Relaxed surfaces of MgBi2 (C2/m)

Miller indices refer to the conventional cell with roughly a = 11.5 Å, b = 3.5 Å, c = 9.7 Å, beta = 115.4°. A slab's termination, or an adsorbate's site, needn't be the most stable one. Unless it was free, the lattice is the bulk crystal's, which may come from another functional.

A (10-2) slab (20 Bi and 10 Mg atoms), relaxed in r2SCAN+rVV10:
30
Lattice="3.3885 0 0 0 20.5876 0 0 0 27.5224" pbc="T T F"
Bi 0 5.092 7.507
Mg 1.694 7.321 8.746
Bi 1.694 17.243 8.668
Bi 1.694 14.253 8.848
Bi 1.694 10.169 9.332
Mg 1.694 3.411 9.48
Bi 0 5.729 10.743
Mg 0 12.616 10.929
Bi 0 19.016 10.939
Bi 0 1.596 11.309
Mg 0 8.681 11.538
Bi 0 15.464 12.171
Bi 1.694 10.978 12.97
Mg 1.694 17.873 13.379
Bi 1.694 3.9 13.686
Bi 1.694 7.137 13.836
Mg 1.694 13.752 14.143
Bi 1.694 0.059 14.553
Bi 0 16.161 15.352
Mg 0 2.357 15.984
Bi 0 9.441 16.213
Bi 0 12.609 16.583
Mg 0 19.009 16.594
Bi 0 5.308 16.779
Mg 1.694 7.627 18.042
Bi 1.694 0.868 18.19
Bi 1.694 17.372 18.675
Mg 1.694 3.716 18.777
Bi 1.694 14.382 18.854
Bi 0 5.945 20.015

A (10-2) slab with Bi2 beyond the crystal's formula (42 Bi and 20 Mg atoms), relaxed in r2SCAN+rVV10:
62
Lattice="6.7769 0 0 0 20.5876 0 0 0 29.3661" pbc="T T F"
Bi 0 9.046 7.621
Bi 3.388 4.803 8.331
Bi 0 4.584 8.371
Mg 1.583 7.156 9.294
Mg 5.194 7.156 9.294
Bi 1.859 17.322 9.597
Bi 4.918 17.322 9.597
Bi 1.583 14.348 9.701
Bi 5.194 14.348 9.701
Bi 1.632 10.237 10.01
Bi 5.145 10.237 10.01
Mg 1.672 3.226 10.429
Mg 5.105 3.226 10.429
Bi 0 5.745 11.546
Bi 3.388 5.77 11.483
Mg 0 12.581 11.758
Mg 3.388 12.841 11.814
Bi 0 18.995 11.826
Mg 3.388 8.699 12.093
Bi 3.388 19.277 12.066
Mg 0 8.738 12.235
Bi 0 1.503 12.328
Bi 3.388 1.818 12.522
Bi 0 15.472 13.041
Bi 3.388 15.56 13.147
Bi 1.738 10.983 13.699
Bi 5.038 10.983 13.699
Mg 1.683 17.948 14.349
Mg 5.093 17.948 14.349
Bi 1.796 7.084 14.551
Bi 4.981 7.084 14.551
Bi 1.593 3.954 14.815
Bi 5.184 3.954 14.815
Mg 1.705 13.677 15.017
Mg 5.072 13.677 15.017
Bi 1.65 0.054 15.667
Bi 5.127 0.054 15.667
Bi 0 16.065 16.219
Bi 3.388 16.153 16.326
Bi 0 9.22 16.845
Bi 3.388 9.534 17.039
Mg 3.388 2.299 17.131
Mg 0 2.339 17.273
Bi 0 12.348 17.3
Bi 3.388 12.63 17.54
Mg 0 18.784 17.553
Mg 3.388 19.044 17.608
Bi 3.388 5.292 17.82
Bi 0 5.267 17.884
Mg 1.717 7.811 18.937
Mg 5.06 7.811 18.937
Bi 1.756 0.8 19.356
Bi 5.021 0.8 19.356
Bi 1.805 17.277 19.665
Bi 4.972 17.277 19.665
Bi 1.529 14.303 19.769
Bi 5.247 14.303 19.769
Mg 1.805 3.881 20.072
Mg 4.972 3.881 20.072
Bi 0 6.235 21.035
Bi 3.388 6.454 20.995
Bi 3.388 1.992 21.745

A (10-2) slab with Bi8 beyond the crystal's formula (44 Bi and 18 Mg atoms), relaxed in r2SCAN+rVV10:
62
Lattice="6.7769 0 0 0 20.5876 0 0 0 29.3661" pbc="T T F"
Bi 3.511 7.384 7.262
Bi 6.654 7.384 7.262
Bi 0.114 4.651 8.52
Bi 3.274 4.651 8.52
Bi 5.083 17.434 9.615
Mg 1.694 7.605 9.671
Bi 1.694 17.407 9.679
Mg 5.083 7.593 9.829
Bi 1.694 14.436 9.763
Bi 5.083 14.478 9.785
Bi 1.694 10.446 10.616
Bi 5.083 10.485 10.637
Mg 5.083 3.267 10.703
Bi 0.084 5.634 11.475
Bi 3.304 5.634 11.475
Mg 0.016 12.819 11.894
Mg 3.372 12.819 11.894
Bi 3.417 19.121 12.094
Bi 6.748 19.121 12.094
Bi 0.163 1.609 12.335
Bi 3.226 1.609 12.335
Mg 3.394 8.527 12.549
Mg 6.771 8.527 12.549
Bi 3.39 15.567 13.078
Bi 6.776 15.567 13.078
Bi 1.694 10.879 13.831
Bi 5.083 10.87 13.841
Mg 1.694 17.916 14.465
Mg 5.083 17.916 14.488
Bi 1.694 3.935 14.58
Bi 5.083 3.934 14.557
Bi 1.694 7.102 14.786
Bi 5.083 7.103 14.809
Mg 1.694 13.709 14.901
Mg 5.083 13.709 14.879
Bi 1.694 0.158 15.535
Bi 5.083 0.167 15.526
Bi 3.39 16.058 16.288
Bi 6.776 16.058 16.288
Mg 3.394 2.511 16.817
Mg 6.771 2.511 16.817
Bi 0.163 9.428 17.031
Bi 3.226 9.428 17.031
Bi 3.417 12.504 17.272
Bi 6.748 12.504 17.272
Mg 0.016 18.806 17.472
Mg 3.372 18.806 17.472
Bi 0.084 5.403 17.891
Bi 3.304 5.403 17.891
Bi 5.083 0.552 18.729
Mg 5.083 7.77 18.663
Bi 1.694 0.591 18.75
Mg 5.083 3.444 19.537
Bi 5.083 17.147 19.581
Bi 1.694 17.189 19.603
Mg 1.694 3.432 19.695
Bi 1.694 14.218 19.687
Bi 5.083 14.191 19.752
Bi 0.114 6.386 20.846
Bi 3.274 6.386 20.846
Bi 3.511 3.653 22.104
Bi 6.654 3.653 22.104

A (10-2) slab (20 Bi and 10 Mg atoms), relaxed in r2SCAN+rVV10 with the first 16 atoms held:
30
Lattice="3.3885 0 0 0 20.5876 0 0 0 29.3661" pbc="T T F"
Mg 0 12.709 11.99
Bi 0 19.285 12.155
Bi 0 1.799 12.286
Mg 0 8.375 12.452
Bi 0 15.545 13.077
Bi 1.694 10.809 13.827
Mg 1.694 17.979 14.452
Bi 1.694 3.968 14.617
Bi 1.694 7.07 14.749
Mg 1.694 13.646 14.914
Bi 1.694 0.228 15.539
Bi 0 16.08 16.289
Mg 0 2.663 16.914
Bi 0 9.239 17.08
Bi 0 12.34 17.211
Mg 0 18.916 17.376
Bi 0 9.033 7.478
Bi 0 4.379 8.075
Mg 1.694 6.86 8.726
Bi 1.694 12.996 9.556
Bi 1.694 9.977 10.079
Mg 1.694 3.13 10.185
Bi 0 5.647 11.127
Bi 0 5.39 18.24
Mg 1.694 7.908 19.181
Bi 1.694 1.06 19.287
Bi 1.694 18.629 19.81
Mg 1.694 4.177 20.64
Bi 0 6.658 21.291
Bi 0 2.005 21.888

A (10-2) slab with Bi6 beyond the crystal's formula (22 Bi and 8 Mg atoms), relaxed in r2SCAN+rVV10:
30
Lattice="3.3885 0 0 0 20.5876 0 0 0 26.9037" pbc="T T F"
Bi 0 12.198 7.537
Bi 1.694 0.08 7.696
Bi 0 9.201 7.854
Bi 0 4.936 8.47
Mg 1.694 2.427 9.467
Bi 1.694 18.356 9.513
Mg 1.694 7.259 9.734
Bi 1.694 13.736 9.725
Bi 1.694 10.096 10.955
Bi 0 5.358 11.532
Bi 0 1.963 12.036
Bi 0 19.524 12
Mg 0 12.53 12.134
Mg 0 8.228 12.68
Bi 0 15.538 12.731
Bi 1.694 10.816 14.173
Mg 1.694 18.126 14.224
Mg 1.694 13.825 14.77
Bi 1.694 3.804 14.868
Bi 1.694 6.83 14.904
Bi 1.694 0.408 15.372
Bi 0 16.258 15.948
Bi 0 12.618 17.179
Mg 0 19.095 17.17
Mg 0 3.34 17.436
Bi 0 7.998 17.39
Bi 1.694 0.83 18.434
Bi 1.694 17.153 19.05
Bi 0 5.687 19.208
Bi 1.694 14.156 19.366

A (11-2) slab (28 Bi and 14 Mg atoms), relaxed in r2SCAN+rVV10:
42
Lattice="6.0593 0 0 0.2695 10.1555 0 0 0 32.1797" pbc="T T F"
Bi 2.169 2.642 6.93
Mg 3.253 0.09 7.743
Mg 5.039 2.745 7.92
Bi 3.736 7.337 7.985
Bi 0.186 5.503 8.086
Bi 0.45 10.054 8.246
Bi 1.958 2.012 9.961
Bi 2.234 5.912 10.401
Mg 2.391 9.044 10.505
Bi 4.94 4.236 10.697
Mg 4.807 1.189 10.803
Bi 5.344 8.331 10.766
Bi 0.722 0.139 12.936
Bi 1.158 4.215 13.189
Mg 1.201 7.266 13.166
Mg 3.876 9.551 13.396
Bi 3.837 2.465 13.64
Bi 4.068 6.493 13.841
Bi 5.846 8.656 15.64
Mg 6.199 5.617 15.927
Bi 6.016 2.59 16.021
Bi 2.583 0.883 16.159
Mg 2.669 8.011 16.253
Bi 3.022 4.972 16.54
Bi 4.8 7.135 18.338
Bi 4.761 1.007 18.539
Mg 4.992 4.077 18.784
Mg 1.608 6.362 19.014
Bi 1.651 9.413 18.991
Bi 1.817 3.334 19.244
Mg 3.792 2.283 21.377
Bi 3.524 5.297 21.414
Bi 3.928 9.392 21.482
Mg 0.418 4.584 21.675
Bi 0.575 7.716 21.779
Bi 0.581 1.461 22.219
Bi 2.359 3.574 23.934
Bi 2.622 8.125 24.094
Bi 5.132 6.291 24.194
Mg 3.559 0.728 24.26
Mg 5.346 3.382 24.436
Bi 0.37 0.831 25.25
